Relaxed surfaces of NiPd3Cu2In2 (Fmmm)

Miller indices refer to the conventional cell with roughly a = 8.0 Å, b = 8.1 Å, c = 7.3 Å. A slab's termination, or an adsorbate's site, needn't be the most stable one. Unless it was free, the lattice is the bulk crystal's, which may come from another functional.

A (111) slab (6 Cu, 6 In, 3 Ni and 9 Pd atoms), relaxed in r2SCAN with the first 8 atoms held:
24
Lattice="5.4115 0 0 -2.5195 4.8507 0 0 0 25.5538" pbc="T T F"
In -0.186 1.846 11.656
Ni 2.52 1.846 11.656
Pd -1.446 4.272 11.656
Cu 1.26 4.272 11.656
In 2.333 0.344 13.898
Pd 5.039 0.344 13.898
Pd 1.074 2.77 13.898
Cu 3.779 2.77 13.898
In 0.306 4.799 6.969
Pd 1.526 2.329 7.238
Cu -1.168 2.378 7.23
Ni 0.134 0.02 7.403
Pd 3.976 0.905 9.416
In 2.703 3.311 9.447
Pd -0.005 3.37 9.379
Cu 1.297 0.917 9.455
Cu 0.871 1.286 16.131
Pd 3.611 1.282 16.146
Ni -0.385 3.68 16.137
In 2.313 3.675 16.127
Pd 2.089 2.163 18.342
Pd -1.828 4.616 18.261
Cu 0.804 4.585 18.25
In -0.599 2.183 18.534

A (010) slab (6 Cu, 6 In, 3 Ni and 9 Pd atoms), relaxed in r2SCAN with the first 8 atoms held:
24
Lattice="5.4115 0 0 -0.3724 5.3986 0 0 0 24.4156" pbc="T T F"
Pd 0 0 11.2
In 2.706 0 11.2
In -0.186 2.699 11.2
Ni 2.52 2.699 11.2
Cu 1.26 1.35 13.215
Pd 3.965 1.35 13.215
Pd 1.074 4.049 13.215
Cu 3.779 4.049 13.215
In 2.706 0 7.079
In -0.186 2.699 7.079
Pd 2.52 2.699 7.216
Ni 0 0 7.484
Cu 1.275 1.365 9.2
Pd 3.955 1.359 9.193
Pd 1.084 4.039 9.193
Cu 3.765 4.033 9.2
Ni 0 0 15.223
In 2.706 0 15.236
In -0.186 2.699 15.236
Pd 2.52 2.699 15.24
Cu 1.244 1.332 17.115
Cu 3.795 4.066 17.115
Pd 4.025 1.295 17.187
Pd 1.015 4.104 17.187

A (100) slab (6 Cu, 6 In, 3 Ni and 9 Pd atoms), relaxed in r2SCAN with the first 8 atoms held:
24
Lattice="5.466 0 0 -0.4772 5.4451 0 0 0 24.2299" pbc="T T F"
In 1.247 1.361 11.126
Pd 3.98 1.361 11.126
Pd 1.009 4.084 11.126
In 3.742 4.084 11.126
Ni 0 0 13.104
Cu 2.733 0 13.104
Cu -0.239 2.723 13.104
Pd 2.494 2.723 13.104
In 1.246 1.36 7.111
In 3.743 4.085 7.111
Pd 3.938 1.4 7.296
Pd 1.051 4.045 7.296
Pd 0 0 9.139
Cu 2.733 0 9.165
Cu -0.239 2.723 9.165
Ni 2.494 2.723 9.161
In 1.213 1.324 15.091
Pd 3.971 1.37 15.078
Pd 1.018 4.075 15.078
In 3.776 4.122 15.091
Ni 2.494 2.723 16.837
Cu 2.733 0 16.979
Cu -0.239 2.723 16.979
Pd 0 0 17.1

A (101) slab (8 Cu, 8 In, 4 Ni and 12 Pd atoms), relaxed in r2SCAN:
32
Lattice="5.4115 0 0 0 8.0605 0 0 0 25.1373" pbc="T T F"
Cu 1.563 2.143 7.475
Pd 4.159 2.105 7.475
In 0.01 4.217 8.345
In 5.343 7.95 8.395
Pd 2.648 0.008 8.55
Ni 2.72 3.958 8.76
Cu 3.849 6.035 9.81
Pd 1.02 1.967 9.93
Pd 1.156 6.045 9.875
Cu 3.795 1.959 9.961
Pd 5 4.023 11.145
Ni 5.04 8.019 11.186
In 2.34 8.057 11.242
In 2.293 3.996 11.293
Pd 3.597 6.033 12.532
Cu 0.875 1.997 12.58
Pd 3.589 2.003 12.605
Cu 0.9 6.028 12.557
In 4.893 8.026 13.845
In 4.846 4.027 13.895
Ni 2.146 3.989 13.951
Pd 2.187 8.053 13.993
Pd 0.755 5.998 15.207
Cu 3.391 5.99 15.176
Pd 0.619 2.015 15.262
Cu 3.337 2.005 15.328
Ni 4.467 7.988 16.378
Pd 4.538 4.038 16.588
In 1.844 3.919 16.742
In 1.765 0.187 16.793
Pd 3.027 6.136 17.662
Cu 0.211 6.173 17.662
